Relaxed point defects in SbP2AsIn4 (C2)

Each is one defect in a periodic cell, named by the atoms that it adds and removes. Nearby atoms may have rearranged, and its site needn't be the most stable one. Unless it was free, the lattice is the bulk crystal's, which may come from another functional.

In in place of one As atom (As5In25P12Sb6, charge -4), loosely relaxed in r2SCAN+rVV10:
48
Lattice="6.7976 9.1422 -0.0072 6.7976 -9.1422 -0.0072 5.4506 0 -10.89" pbc="T T T"
In 12.204 4.784 -10.894
P 10.147 6.168 -10.254
P 10.195 -6.257 -10.191
P 10.15 0.076 -10.078
In 14.983 1.388 -9.663
In 8.266 -1.572 -9.539
In 8.261 4.623 -9.465
Sb 12.816 -2.966 -8.912
Sb 6.136 0.076 -8.763
Sb 12.9 3.059 -8.811
In 10.794 -4.748 -8.206
In 10.741 7.554 -8.19
In 10.71 1.501 -8.036
As 15.513 -0.019 -7.524
As 8.901 -3.051 -7.437
As 8.89 3.249 -7.274
In 6.757 -4.393 -6.66
In 13.393 -1.409 -6.693
In 6.828 1.737 -6.611
P 11.433 -6.125 -6.183
P 11.537 6.195 -6.214
P 11.48 0.12 -6.052
In 9.379 -7.53 -5.505
In 9.537 -1.427 -5.429
In 9.621 4.835 -5.095
P 7.198 6.043 -4.966
P 7.429 -5.971 -4.793
P 7.53 0.038 -4.825
In 5.276 -1.191 -4.356
In 12.037 -4.485 -4.32
In 12.375 1.5 -4.058
As 10.09 -2.986 -3.37
In 3.044 0.108 -3.304
As 10.281 2.891 -3.336
In 8.923 6.702 -3.056
In 8.226 1.386 -2.78
In 8.162 -4.653 -2.684
Sb 5.945 -3.017 -2.21
Sb 13.416 -0.29 -2.177
Sb 6.069 3.085 -2.103
In 10.907 -1.394 -1.361
In 3.893 1.516 -1.165
In 10.758 4.392 -1.199
P 8.788 -0.039 -0.746
P 8.843 -5.949 -0.554
P 8.894 6.013 -0.551
In 6.846 -7.512 -0.122
In 6.656 -1.31 -0.134

In in place of one As atom (As5In25P12Sb6, charge +3, atomic moments summing to 0.5 μB), relaxed in r2SCAN+rVV10:
48
Lattice="6.7976 9.1422 -0.0072 6.7976 -9.1422 -0.0072 5.4506 0 -10.89" pbc="T T T"
In 12.209 -7.394 -10.853
P 10.157 -6.079 -10.198
P 10.159 6.066 -10.239
P 10.143 -0.057 -10.118
In 8.236 -1.669 -9.556
In 15.086 1.436 -9.642
In 8.259 4.54 -9.542
Sb 12.914 -3.005 -8.812
Sb 6.144 0.004 -8.82
Sb 12.924 2.981 -8.849
In 10.781 -4.671 -8.184
In 10.828 7.463 -8.21
In 10.784 1.387 -8.083
As 15.686 -0.041 -7.494
As 8.876 3.08 -7.455
As 8.867 -3.067 -7.423
In 6.832 -4.532 -6.692
In 6.852 1.629 -6.682
In 13.626 -1.426 -6.619
P 11.629 -6.023 -6.16
P 11.533 6.012 -6.226
P 11.591 0.012 -6.109
In 9.576 -7.402 -5.713
In 9.618 -1.46 -5.479
In 9.519 4.641 -5.419
P 7.553 -6.131 -4.786
P 7.633 0.026 -4.848
P 7.559 6.139 -4.726
In 5.698 -1.533 -4.532
In 12.255 1.622 -4.267
In 12.261 -4.456 -4.225
As 10.2 -3.034 -3.455
As 10.185 3.03 -3.451
In 3.572 -0.005 -3.367
In 8.231 -4.64 -2.82
In 8.281 1.343 -2.761
In 8.083 7.405 -2.565
Sb 6.019 -2.963 -2.114
Sb 12.855 0.052 -2.052
Sb 6.03 2.9 -2.129
In 10.733 -1.64 -1.304
In 10.751 4.454 -1.325
In 3.849 1.587 -0.928
P 8.745 -5.971 -0.663
P 8.874 -0.019 -0.699
P 8.838 5.986 -0.627
In 6.786 -1.282 -0.021
In 6.722 4.693 -0.011

In in place of one As atom (As5In25P12Sb6, charge +1, atomic moments summing to 0.5 μB), relaxed in r2SCAN+rVV10:
48
Lattice="6.7976 9.1422 -0.0072 6.7976 -9.1422 -0.0072 5.4506 0 -10.89" pbc="T T T"
In 12.176 -7.421 -10.881
P 10.145 -6.078 -10.207
P 10.148 6.06 -10.232
P 10.126 -0.071 -10.112
In 8.222 -1.696 -9.555
In 15.082 1.418 -9.632
In 8.241 4.531 -9.537
Sb 12.938 -2.948 -8.813
Sb 6.135 -0.001 -8.825
Sb 12.912 2.965 -8.842
In 10.82 -4.651 -8.217
In 10.811 7.464 -8.189
In 10.782 1.358 -8.082
As 15.716 0.014 -7.475
As 8.881 -3.078 -7.428
As 8.879 3.071 -7.447
In 6.823 -4.525 -6.701
In 6.849 1.612 -6.668
In 13.674 -1.403 -6.598
P 11.658 -5.973 -6.208
P 11.565 6.032 -6.219
P 11.592 -0.004 -6.099
In 9.63 -7.368 -5.607
In 9.613 -1.478 -5.462
In 9.545 4.663 -5.433
P 7.535 -6.091 -4.808
P 7.631 -0.008 -4.849
P 7.606 6.179 -4.687
In 5.577 -1.458 -4.461
In 12.27 1.62 -4.261
In 12.311 -4.445 -4.243
As 10.209 -3.071 -3.45
In 3.516 0.073 -3.469
As 10.191 3.039 -3.457
In 8.227 -4.678 -2.798
In 8.27 1.353 -2.79
In 8.245 7.495 -2.519
Sb 5.977 2.862 -2.152
Sb 6.062 -2.999 -2.128
Sb 12.854 0.002 -2.07
In 10.725 -1.642 -1.309
In 10.752 4.477 -1.325
In 3.768 1.487 -0.98
P 8.871 -0.005 -0.717
P 8.737 -5.996 -0.64
P 8.792 5.948 -0.607
In 6.776 -1.281 -0.049
In 6.682 4.631 -0.017

In in place of one As atom (As5In25P12Sb6, charge -1, atomic moments summing to 0.6 μB), loosely relaxed in r2SCAN+rVV10:
48
Lattice="6.7976 9.1422 -0.0072 6.7976 -9.1422 -0.0072 5.4506 0 -10.89" pbc="T T T"
In 12.186 4.693 -10.879
P 10.17 -6.116 -10.217
P 10.157 6.09 -10.22
P 10.162 -0.008 -10.132
In 8.279 -1.638 -9.579
In 15.078 1.4 -9.643
In 8.251 4.541 -9.536
Sb 12.934 -2.941 -8.824
Sb 6.137 -0.011 -8.818
Sb 12.93 2.979 -8.829
In 10.82 -4.658 -8.222
In 10.772 7.494 -8.164
In 10.803 1.352 -8.076
As 15.681 0.047 -7.463
As 8.883 -3.053 -7.442
As 8.869 3.043 -7.449
In 6.801 -4.485 -6.705
In 13.661 -1.411 -6.602
In 6.818 1.6 -6.646
P 11.59 -6.019 -6.229
P 11.544 6.051 -6.216
P 11.584 -0.002 -6.068
In 9.571 -7.396 -5.481
In 9.54 4.645 -5.455
In 9.581 -1.466 -5.437
P 7.491 -6.019 -4.815
P 7.574 -0.024 -4.815
P 7.527 6.078 -4.747
In 5.452 -1.446 -4.381
In 12.265 -4.508 -4.286
In 12.291 1.628 -4.229
In 3.4 0.055 -3.45
As 10.204 -3.085 -3.447
As 10.2 3.045 -3.45
In 8.248 1.388 -2.797
In 8.237 -4.707 -2.749
In 8.325 7.374 -2.647
Sb 6.099 -3.034 -2.128
Sb 12.939 -0.049 -2.09
Sb 6.052 2.988 -2.092
In 10.756 -1.615 -1.326
In 10.775 4.477 -1.304
In 3.842 1.476 -1.141
P 8.865 -0.006 -0.744
P 8.809 -6.013 -0.615
P 8.838 5.976 -0.59
In 6.768 -1.286 -0.062
In 6.783 -7.436 -0.015

In in place of one P atom (As6In25P11Sb6, charge +2), relaxed in r2SCAN+rVV10:
48
Lattice="6.7976 9.1422 -0.0072 6.7976 -9.1422 -0.0072 5.4506 0 -10.89" pbc="T T T"
In 12.174 -1.479 -10.852
In 12.287 4.86 -10.873
P 10.07 -6.148 -10.355
P 10.175 -0.034 -10.211
P 10.179 6.089 -10.186
In 15.041 1.346 -9.71
In 8.177 -1.467 -9.576
In 8.286 4.466 -9.601
Sb 13.019 3.059 -8.869
Sb 12.812 -3.273 -8.704
Sb 6.043 0.193 -8.711
In 10.382 -4.687 -8.347
In 10.922 1.359 -8.204
In 10.785 7.513 -8.137
As 15.531 -0.099 -7.563
As 8.701 -2.954 -7.45
As 9.083 3.084 -7.509
In 13.504 -1.514 -6.65
In 6.714 -4.475 -6.641
In 7.217 1.623 -6.517
In 11.626 -6.15 -6.159
P 11.551 0.019 -6.121
P 11.53 6.156 -6.117
In 9.197 -7.549 -5.621
In 9.58 4.661 -5.459
In 9.639 -1.52 -5.443
P 7.37 -6.058 -4.761
P 7.64 6.174 -4.758
P 7.63 -0.099 -4.731
In 5.475 -1.391 -4.263
In 12.158 1.618 -4.21
In 5.759 4.733 -3.962
As 3.469 0.166 -3.56
As 10.305 -3.161 -3.484
As 10.093 3.037 -3.448
In 8.283 -4.718 -2.789
In 8.343 7.646 -2.781
In 8.292 1.273 -2.699
Sb 6.098 -3.082 -2.12
Sb 12.907 0.008 -2.063
Sb 6.197 2.948 -1.936
In 10.677 4.544 -1.373
In 10.804 -1.665 -1.31
In 3.951 1.438 -1.287
P 8.879 -6.084 -0.714
P 8.823 -0.194 -0.683
P 8.858 6.215 -0.707
In 6.791 -7.343 -0.02

In in place of one P atom (As6In25P11Sb6, charge -2), loosely relaxed in r2SCAN+rVV10:
48
Lattice="6.7976 9.1422 -0.0072 6.7976 -9.1422 -0.0072 5.4506 0 -10.89" pbc="T T T"
In 12.22 4.757 -10.817
P 10.1 -6.088 -10.385
P 10.161 0.022 -10.199
P 10.151 6.115 -10.161
In 8.241 -1.578 -9.626
In 15.084 1.462 -9.591
In 8.23 4.519 -9.591
Sb 12.825 -3.061 -8.862
Sb 6.141 0.032 -8.826
Sb 12.964 3.067 -8.742
In 10.639 -4.755 -8.281
In 10.824 1.387 -8.136
In 10.774 7.547 -8.13
As 8.819 -2.981 -7.479
As 15.581 -0.01 -7.457
As 8.905 3.05 -7.502
In 13.556 -1.475 -6.69
In 6.798 -4.417 -6.587
In 6.899 1.574 -6.588
In 11.515 -6.081 -6.127
P 11.516 -0.016 -6.113
P 11.517 6.158 -6.114
In 9.483 4.699 -5.522
In 9.409 -7.558 -5.384
In 9.556 -1.522 -5.394
P 7.395 -6.077 -4.727
P 7.568 -0.069 -4.749
P 7.577 6.221 -4.734
In 12.297 -4.337 -4.253
In 12.152 1.626 -4.251
In 5.425 -1.382 -4.233
As 10.072 3.058 -3.542
As 3.36 0.007 -3.358
As 10.205 -3.013 -3.321
In 8.247 -4.692 -2.754
In 8.172 1.404 -2.757
In 8.271 7.51 -2.67
Sb 6.082 -3.037 -2.085
Sb 12.879 0.014 -2.085
Sb 6.095 3.122 -2.048
In 10.69 4.487 -1.435
In 3.976 1.49 -1.276
In 10.717 -1.546 -1.223
P 8.849 -6.078 -0.689
P 8.825 0.065 -0.68
P 8.838 6.057 -0.663
In 6.769 -7.39 -0.01
In 6.785 -1.293 -0.011

In in place of one P atom (As6In25P11Sb6, charge -4), loosely relaxed in r2SCAN+rVV10:
48
Lattice="6.7976 9.1422 -0.0072 6.7976 -9.1422 -0.0072 5.4506 0 -10.89" pbc="T T T"
In 12.396 -7.103 -10.892
In 12.41 -1.355 -10.86
P 10.288 6.232 -10.179
P 10.133 -6.078 -10.143
P 10.414 -0.116 -10.009
In 8.257 -1.577 -9.766
In 15.028 1.447 -9.65
In 8.53 4.489 -9.476
Sb 12.92 3.132 -8.934
Sb 13.095 -3.09 -8.789
Sb 6.199 0.13 -8.821
In 10.805 -4.588 -8.179
In 10.961 1.371 -8.078
In 10.887 7.623 -8.143
As 8.847 -2.941 -7.515
As 15.624 0.019 -7.507
As 9.016 3.031 -7.32
In 6.823 -4.435 -6.753
In 13.616 -1.466 -6.599
In 6.854 1.684 -6.632
P 11.577 -5.988 -6.19
P 11.573 6.128 -6.167
P 11.64 0.06 -6.032
In 9.565 -7.463 -5.572
In 9.543 -1.307 -5.525
In 9.613 4.662 -5.37
P 7.515 -6.038 -4.917
P 7.531 0.086 -4.75
P 7.524 6.03 -4.743
In 5.476 -1.396 -4.309
In 12.245 -4.542 -4.159
In 12.361 1.609 -4.143
As 10.209 -2.919 -3.582
As 3.416 0.027 -3.631
As 10.263 3.042 -3.4
In 8.274 -4.615 -2.917
In 8.321 7.497 -2.794
In 8.108 1.614 -2.724
Sb 6.105 -2.993 -2.101
Sb 13.015 0.032 -1.96
Sb 5.595 2.779 -2.013
In 10.812 -1.584 -1.364
In 10.785 4.478 -1.263
In 3.128 0.479 -0.968
In 9.379 -5.991 -0.876
P 8.921 0.05 -0.792
P 8.792 5.957 -0.769
In 6.66 4.669 -0.244

In in place of one P atom (As6In25P11Sb6, charge +1, atomic moments summing to 0.5 μB), relaxed in r2SCAN+rVV10:
48
Lattice="6.7976 9.1422 -0.0072 6.7976 -9.1422 -0.0072 5.4506 0 -10.89" pbc="T T T"
In 12.198 -1.443 -10.869
In 12.269 4.826 -10.89
P 10.089 -6.127 -10.293
P 10.185 -0.022 -10.221
P 10.174 6.077 -10.184
In 15.047 1.372 -9.686
In 8.204 -1.503 -9.622
In 8.281 4.458 -9.585
Sb 12.994 3.057 -8.854
Sb 12.81 -3.243 -8.753
Sb 6.087 0.123 -8.766
In 10.414 -4.67 -8.254
In 10.887 1.365 -8.185
In 10.803 7.497 -8.146
As 15.543 -0.116 -7.574
As 9.006 3.044 -7.48
As 8.698 -2.93 -7.449
In 13.516 -1.52 -6.68
In 6.732 -4.475 -6.631
In 7.105 1.543 -6.529
In 11.631 -6.113 -6.101
P 11.549 0 -6.125
P 11.529 6.142 -6.113
In 9.28 -7.59 -5.637
In 9.562 4.654 -5.466
In 9.624 -1.522 -5.415
P 7.42 -6.085 -4.778
P 7.662 6.217 -4.758
P 7.618 -0.12 -4.717
In 5.457 -1.407 -4.243
In 12.187 1.607 -4.232
In 5.704 4.809 -4.1
As 3.455 0.142 -3.523
As 10.124 3.031 -3.459
As 10.285 -3.109 -3.423
In 8.293 -4.726 -2.795
In 8.344 7.633 -2.751
In 8.267 1.315 -2.724
Sb 6.106 -3.095 -2.108
Sb 12.906 0.017 -2.057
Sb 6.171 3.016 -2.031
In 10.702 4.51 -1.357
In 10.783 -1.628 -1.276
In 3.981 1.463 -1.293
P 8.881 -6.087 -0.708
P 8.816 -0.124 -0.687
P 8.862 6.164 -0.714
In 6.787 -7.343 -0.008

In in place of one P atom (As6In25P11Sb6, charge +3, atomic moments summing to 0.5 μB), relaxed in r2SCAN+rVV10:
48
Lattice="6.7976 9.1422 -0.0072 6.7976 -9.1422 -0.0072 5.4506 0 -10.89" pbc="T T T"
In 11.868 -7.525 -10.851
P 10.231 -0.062 -10.168
P 10.239 6.138 -10.207
P 10.005 -6.057 -10.145
In 8.312 -1.634 -9.638
In 14.975 1.421 -9.568
In 8.497 4.588 -9.273
Sb 12.965 -3.12 -8.847
Sb 6.219 0.045 -8.845
Sb 12.864 3.061 -8.826
In 10.772 -4.706 -8.123
In 10.814 1.337 -8.118
In 10.84 7.549 -8.14
As 8.854 -3.036 -7.465
As 15.667 -0.007 -7.471
As 8.919 2.976 -7.309
In 6.775 -4.431 -6.696
In 13.651 -1.446 -6.65
In 6.772 1.638 -6.62
P 11.528 -6.077 -6.119
P 11.564 -0.065 -6.135
P 11.548 6.147 -6.115
In 9.544 -7.539 -5.476
In 9.515 -1.443 -5.485
In 9.564 4.701 -5.387
P 7.473 -6.145 -4.903
P 7.52 -0.001 -4.794
P 7.518 6.104 -4.785
In 12.25 -4.466 -4.28
In 5.449 -1.375 -4.259
In 12.227 1.594 -4.307
As 10.187 -3.051 -3.457
As 10.222 3.036 -3.452
As 3.368 0.032 -3.434
In 8.114 -4.575 -3.071
In 8.302 1.368 -2.793
In 8.269 7.485 -2.757
Sb 6.055 -3.047 -2.065
Sb 12.879 -0.046 -2.146
Sb 6.209 3.097 -2.113
In 10.703 -1.628 -1.29
In 4.242 1.35 -1.312
In 10.723 4.458 -1.309
P 8.868 0.013 -0.703
P 8.881 6.098 -0.717
In 8.773 -6.102 -0.645
In 6.86 -1.347 -0.007
In 6.831 4.8 -0.013

In in place of one P atom (As6In25P11Sb6, charge -1, atomic moments summing to 0.6 μB), loosely relaxed in r2SCAN+rVV10:
48
Lattice="6.7976 9.1422 -0.0072 6.7976 -9.1422 -0.0072 5.4506 0 -10.89" pbc="T T T"
In 12.211 -7.36 -10.88
In 12.214 4.776 -10.87
P 10.099 -6.076 -10.284
P 10.164 0.015 -10.213
P 10.147 6.1 -10.172
In 8.214 -1.54 -9.642
In 15.057 1.45 -9.617
In 8.24 4.494 -9.578
Sb 12.82 -3.107 -8.836
Sb 6.117 0.068 -8.802
Sb 12.944 3.07 -8.792
In 10.549 -4.649 -8.207
In 10.821 1.381 -8.145
In 10.784 7.526 -8.143
As 8.738 -2.928 -7.462
As 15.556 -0.058 -7.517
As 8.91 3.042 -7.472
In 13.534 -1.482 -6.692
In 6.76 -4.44 -6.605
In 6.936 1.546 -6.541
In 11.544 -6.09 -6.085
P 11.517 -0.009 -6.112
P 11.513 6.155 -6.112
In 9.366 -7.6 -5.505
In 9.509 4.682 -5.491
In 9.566 -1.513 -5.386
P 7.414 -6.087 -4.758
P 7.575 -0.092 -4.718
P 7.624 6.252 -4.742
In 12.369 -4.273 -4.258
In 5.421 -1.395 -4.224
In 12.169 1.618 -4.241
As 10.104 3.056 -3.492
As 3.38 0.058 -3.411
As 10.226 -3.035 -3.346
In 8.262 -4.708 -2.774
In 8.201 1.39 -2.748
In 8.293 7.566 -2.681
Sb 6.089 -3.063 -2.089
Sb 12.879 0.026 -2.057
Sb 6.101 3.103 -2.098
In 10.703 4.492 -1.37
In 3.974 1.495 -1.287
In 10.725 -1.562 -1.234
P 8.85 -6.078 -0.691
P 8.812 0.021 -0.679
P 8.836 6.089 -0.679
In 6.768 -1.333 -0.008

In in place of one P atom (As6In25P11Sb6, charge -3, atomic moments summing to 0.5 μB), loosely relaxed in r2SCAN+rVV10:
48
Lattice="6.7976 9.1422 -0.0072 6.7976 -9.1422 -0.0072 5.4506 0 -10.89" pbc="T T T"
P 10.298 6.244 -10.151
P 10.066 -6.078 -10.14
P 10.36 -0.22 -10.048
In 8.279 -1.646 -9.579
In 15.012 1.402 -9.629
In 8.544 4.522 -9.421
Sb 12.897 3.095 -8.978
Sb 6.224 0.16 -8.902
Sb 13.07 -3.097 -8.775
In 10.809 -4.644 -8.168
In 10.865 1.39 -8.155
In 10.94 7.648 -8.144
As 15.654 0.005 -7.489
As 8.848 -3.037 -7.416
As 8.98 3.037 -7.297
In 6.773 -4.518 -6.758
In 13.611 -1.444 -6.617
In 6.833 1.645 -6.649
P 11.569 -6.03 -6.166
P 11.58 6.116 -6.179
P 11.619 0.086 -6.109
In 9.553 -7.494 -5.531
In 9.571 -1.311 -5.515
In 9.599 4.693 -5.367
P 7.486 -6.093 -4.914
P 7.533 0.06 -4.769
P 7.518 6.069 -4.745
In 5.507 -1.45 -4.306
In 12.256 -4.527 -4.189
In 12.283 1.604 -4.164
As 10.235 -2.917 -3.578
As 3.453 -0.019 -3.609
As 10.217 3.07 -3.387
In 8.306 -4.636 -2.989
In 8.288 7.557 -2.808
In 8.13 1.55 -2.736
Sb 6.127 -3.062 -2.125
Sb 12.968 0.049 -1.975
Sb 5.732 2.863 -2.009
In 10.805 -1.608 -1.338
In 10.754 4.508 -1.251
In 3.382 0.696 -1.027
In 9.303 -5.893 -0.829
P 8.901 0.014 -0.778
P 8.85 6.108 -0.741
In 6.731 4.778 -0.22
In 6.876 -7.047 -0.06
In 6.955 -1.43 -0.01

Sb in place of one In atom (As6In23P12Sb7, charge -2), loosely relaxed in r2SCAN+rVV10:
48
Lattice="6.7976 9.1422 -0.0072 6.7976 -9.1422 -0.0072 5.4506 0 -10.89" pbc="T T T"
In 12.23 4.814 -10.873
In 12.331 -7.048 -10.403
P 10.158 -0.01 -10.179
P 10.184 6.185 -10.199
In 8.289 4.586 -9.661
In 15.017 1.468 -9.627
In 8.347 -1.707 -9.474
Sb 12.853 -3.098 -8.783
Sb 12.941 3.125 -8.767
Sb 6.222 -0.053 -8.744
Sb 11.043 -5.311 -8.461
In 10.811 1.416 -8.132
In 10.789 7.549 -8.124
As 8.815 3.056 -7.565
As 15.606 0.029 -7.461
As 9.113 -3.099 -7.378
In 6.915 -4.334 -6.633
In 13.515 -1.4 -6.619
In 6.852 1.572 -6.569
P 11.601 -6.118 -6.068
P 11.504 0.082 -6.055
P 11.544 6.139 -6.135
In 9.52 4.627 -5.587
In 9.431 -1.37 -5.454
In 9.509 -7.523 -5.427
P 7.513 -6.036 -4.78
P 7.529 6.09 -4.83
P 7.494 0.061 -4.634
In 12.225 -4.404 -4.253
In 5.43 -1.413 -4.234
In 12.279 1.617 -4.139
As 10.137 3.08 -3.585
As 10.182 -2.953 -3.425
As 3.356 -0.009 -3.427
In 8.271 -4.661 -2.762
In 8.163 7.475 -2.776
In 8.306 1.433 -2.634
Sb 6.013 -3.127 -2.108
Sb 6.097 3.081 -2.072
Sb 13.049 0.13 -1.889
In 10.83 -1.482 -1.316
In 3.965 1.426 -1.279
In 10.62 4.439 -1.337
P 8.911 -6.05 -0.711
P 8.86 6.127 -0.674
P 8.76 -0.108 -0.637
P 11.259 2.238 -0.4
In 6.693 -1.425 -0.04

Sb in place of one In atom (As6In23P12Sb7, charge -4), loosely relaxed in r2SCAN+rVV10:
48
Lattice="6.7976 9.1422 -0.0072 6.7976 -9.1422 -0.0072 5.4506 0 -10.89" pbc="T T T"
In 12.262 -1.45 -10.76
In 12.209 4.8 -10.839
In 12.194 -7.144 -10.551
P 10.185 -0.044 -10.156
P 10.146 6.161 -10.157
In 14.911 -4.456 -9.608
In 15.216 1.567 -9.488
In 8.385 -1.744 -9.411
Sb 6.248 -0.058 -8.776
Sb 12.944 3.085 -8.761
Sb 12.579 -3.208 -8.635
Sb 10.617 -5.827 -8.537
In 10.792 1.39 -8.105
In 10.812 7.558 -8.102
As 8.781 3.05 -7.606
As 9.238 -3.237 -7.415
As 15.626 -0.021 -7.363
In 13.541 -1.444 -6.717
In 6.956 -4.355 -6.646
In 6.793 1.593 -6.57
P 11.541 -6.114 -6.088
P 11.509 0.037 -6.05
P 11.58 6.137 -6.115
In 9.486 4.655 -5.653
In 9.408 -1.427 -5.486
In 9.542 -7.55 -5.388
P 7.509 -6.062 -4.769
P 7.512 6.1 -4.826
P 7.51 0.102 -4.626
In 12.23 -4.437 -4.27
In 5.456 -1.385 -4.212
In 12.224 1.639 -4.172
As 10.095 3.134 -3.642
As 10.177 -2.981 -3.396
As 3.364 -0.016 -3.359
In 8.167 7.458 -2.773
In 8.248 -4.686 -2.748
In 8.33 1.449 -2.57
Sb 6.07 -3.046 -2.057
Sb 13.001 0.086 -1.955
Sb 6.076 3.077 -2.043
In 10.634 4.55 -1.426
In 10.782 -1.501 -1.271
In 3.938 1.434 -1.203
P 8.85 -6.046 -0.659
P 11.145 2.291 -0.629
P 8.833 6.143 -0.644
P 8.797 -0.048 -0.534

Sb in place of one In atom (As6In23P12Sb7, charge -6), loosely relaxed in r2SCAN+rVV10:
48
Lattice="6.7976 9.1422 -0.0072 6.7976 -9.1422 -0.0072 5.4506 0 -10.89" pbc="T T T"
In 12.368 4.923 -10.705
P 10.127 -6.099 -10.576
In 12.744 -1.5 -10.398
P 10.404 -0.059 -10.262
P 10.234 6.147 -10.107
In 9.081 -2.185 -9.716
In 14.559 -4.028 -9.56
In 15.167 1.496 -9.535
Sb 11.2 -4.149 -9.31
Sb 6.343 -0.023 -8.954
Sb 12.945 3.038 -8.735
In 10.88 7.691 -8.154
In 10.66 1.366 -8.137
As 8.754 3.165 -7.694
As 7.9 -2.119 -7.373
As 15.527 -0.085 -7.449
In 13.293 -2.145 -7.297
Sb 10.121 -4.406 -6.796
In 6.905 1.551 -6.693
In 6.892 -4.444 -6.62
P 11.624 -0.122 -6.265
P 11.491 6.128 -6.15
P 11.685 -6.273 -5.834
In 9.43 4.678 -5.654
In 9.533 -7.637 -5.464
In 9.621 -1.481 -5.448
P 7.454 6.069 -4.835
P 7.526 -6.121 -4.748
P 7.576 0.048 -4.678
In 12.272 1.477 -4.381
In 5.525 -1.466 -4.253
In 5.573 4.541 -4.02
As 10.187 2.994 -3.742
As 10.284 -3.047 -3.364
As 3.429 -0.048 -3.413
In 8.282 7.404 -2.843
In 8.269 -4.707 -2.737
In 8.253 1.477 -2.69
Sb 13.008 -0.011 -2.127
Sb 6.222 -2.942 -1.991
Sb 6.134 3.048 -1.77
In 10.795 4.469 -1.701
In 10.885 -1.582 -1.223
In 3.886 1.38 -1.189
P 8.989 6.05 -0.793
P 9.036 0.097 -0.706
P 8.919 -5.981 -0.639
In 6.858 -7.369 -0.02

Sb in place of one In atom (As6In23P12Sb7, charge +1, atomic moments summing to 0.5 μB), relaxed in r2SCAN+rVV10:
48
Lattice="6.7976 9.1422 -0.0072 6.7976 -9.1422 -0.0072 5.4506 0 -10.89" pbc="T T T"
P 10.037 -6.071 -10.181
P 10.189 0.013 -10.209
P 10.164 6.09 -10.227
In 8.32 -1.613 -9.653
In 14.985 1.412 -9.611
In 8.281 4.492 -9.6
Sb 12.923 -3.043 -8.841
Sb 6.132 -0.044 -8.813
Sb 12.897 3.08 -8.828
In 10.718 7.472 -8.162
In 10.765 -4.671 -8.146
In 10.783 1.402 -8.14
As 8.839 -3.005 -7.47
As 15.629 0.018 -7.473
As 8.848 3.061 -7.467
In 6.789 -4.451 -6.663
In 13.582 -1.425 -6.664
In 6.779 1.66 -6.666
P 11.522 6.123 -6.151
P 11.515 -6.059 -6.146
P 11.541 0.03 -6.12
In 9.517 -7.522 -5.475
In 9.517 -1.411 -5.474
In 9.512 4.67 -5.473
P 7.517 -6.058 -4.804
P 7.488 0.022 -4.827
P 7.504 6.126 -4.791
In 12.24 -4.455 -4.284
In 5.442 -1.426 -4.279
In 12.251 1.667 -4.282
As 10.196 -3.001 -3.474
As 3.397 0.02 -3.472
As 10.177 3.061 -3.479
In 8.267 -4.665 -2.808
In 8.248 1.397 -2.81
In 8.303 7.481 -2.779
Sb 6.101 -3.048 -2.103
Sb 12.888 -0.035 -2.128
Sb 6.132 3.075 -2.119
In 10.707 -1.615 -1.285
In 4.041 1.413 -1.333
In 10.743 4.49 -1.343
P 8.995 -6.061 -0.771
P 8.838 0.013 -0.736
P 8.867 6.096 -0.717
Sb 6.794 -7.348 -0.025
In 6.788 -1.321 -0.03
In 6.791 4.787 -0.031

Sb in place of one In atom (As6In23P12Sb7, charge -1, atomic moments summing to 0.5 μB), loosely relaxed in r2SCAN+rVV10:
48
Lattice="6.7976 9.1422 -0.0072 6.7976 -9.1422 -0.0072 5.4506 0 -10.89" pbc="T T T"
In 12.234 4.805 -10.884
In 12.302 -7.127 -10.513
P 10.162 0.002 -10.178
P 10.186 6.172 -10.202
In 15.015 1.442 -9.607
In 8.298 4.571 -9.646
In 8.333 -1.669 -9.537
Sb 12.877 -3.075 -8.776
Sb 12.932 3.1 -8.79
Sb 6.211 -0.016 -8.736
Sb 10.954 -5.171 -8.366
In 10.802 1.415 -8.124
In 10.795 7.542 -8.133
As 15.626 0.024 -7.452
As 8.83 3.071 -7.537
As 9.048 -3.102 -7.426
In 6.878 -4.398 -6.642
In 13.546 -1.398 -6.604
In 6.856 1.605 -6.565
P 11.528 0.074 -6.065
P 11.557 6.139 -6.142
P 11.586 -6.09 -6.043
In 9.527 4.652 -5.564
In 9.506 -7.531 -5.413
In 9.514 -1.415 -5.444
P 7.508 -6.051 -4.771
P 7.535 6.109 -4.803
P 7.523 0.018 -4.695
In 12.255 -4.405 -4.218
In 5.442 -1.416 -4.244
In 12.257 1.629 -4.14
As 10.118 3.078 -3.576
As 10.192 -2.98 -3.409
As 3.383 -0.001 -3.42
In 8.258 -4.666 -2.76
In 8.193 7.5 -2.762
In 8.291 1.393 -2.678
Sb 6.024 -3.113 -2.107
Sb 6.111 3.057 -2.071
Sb 13.022 0.115 -1.907
In 10.642 4.452 -1.354
In 10.809 -1.489 -1.301
In 3.96 1.439 -1.272
P 8.897 -6.043 -0.698
P 8.857 6.121 -0.685
P 8.759 -0.094 -0.644
P 11.25 2.243 -0.379
In 6.695 -1.413 -0.036
